Relaxed structures: Ge2Bi2S5

In Ge2Bi2S5, every S atom was replaced by O or Te. Each began in the structure of Ge2Bi2S5, and the atoms and the lattice relaxed within its symmetry.

Ge2Bi2S5 (P-3m1), relaxed in LDA (Quantum ESPRESSO):
{"group": "P-3m1", "cell": {"a": 3.872, "c": 15.189}, "sites": [["Bi", "2c", 0, 0, 0.3197], ["Ge", "2d", "1/3", "2/3", 0.0982], ["S", "1a", 0, 0, 0], ["S", "2d", "1/3", "2/3", 0.4183], ["S", "2d", "1/3", "2/3", 0.8055]]}

Ge2Bi2O5 (P-3m1), unstable to distortion according to a learned potential, relaxed in r2SCAN+rVV10 (our DFT code):
{"group": "P-3m1", "cell": {"a": 3.524, "c": 12.603}, "sites": [["Bi", "2c", 0, 0, 0.3304], ["Ge", "2d", "1/3", "2/3", 0.1014], ["O", "1a", 0, 0, 0], ["O", "2d", "1/3", "2/3", 0.4059], ["O", "2d", "1/3", "2/3", 0.8]]}

Ge2Bi2O5 (P-3m1), unstable to distortion according to a learned potential, relaxed in rVV10 (our DFT code):
{"group": "P-3m1", "cell": {"a": 3.576, "c": 12.87}, "sites": [["Bi", "2c", 0, 0, 0.3329], ["Ge", "2d", "1/3", "2/3", 0.1029], ["O", "1a", 0, 0, 0], ["O", "2d", "1/3", "2/3", 0.4085], ["O", "2d", "1/3", "2/3", 0.7973]]}

Ge2Bi2O5 (P-3m1), unstable to distortion according to a learned potential, relaxed in LDA (Quantum ESPRESSO):
{"group": "P-3m1", "cell": {"a": 3.494, "c": 12.391}, "sites": [["Bi", "2c", 0, 0, 0.3275], ["Ge", "2d", "1/3", "2/3", 0.0998], ["O", "1a", 0, 0, 0], ["O", "2d", "1/3", "2/3", 0.4054], ["O", "2d", "1/3", "2/3", 0.8039]]}

Ge2Bi2Te5 (P-3m1), relaxed in r2SCAN+rVV10 (our DFT code):
{"group": "P-3m1", "cell": {"a": 4.299, "c": 17.506}, "sites": [["Bi", "2c", 0, 0, 0.3114], ["Ge", "2d", "1/3", "2/3", 0.0965], ["Te", "1a", 0, 0, 0], ["Te", "2d", "1/3", "2/3", 0.4117], ["Te", "2d", "1/3", "2/3", 0.8096]]}
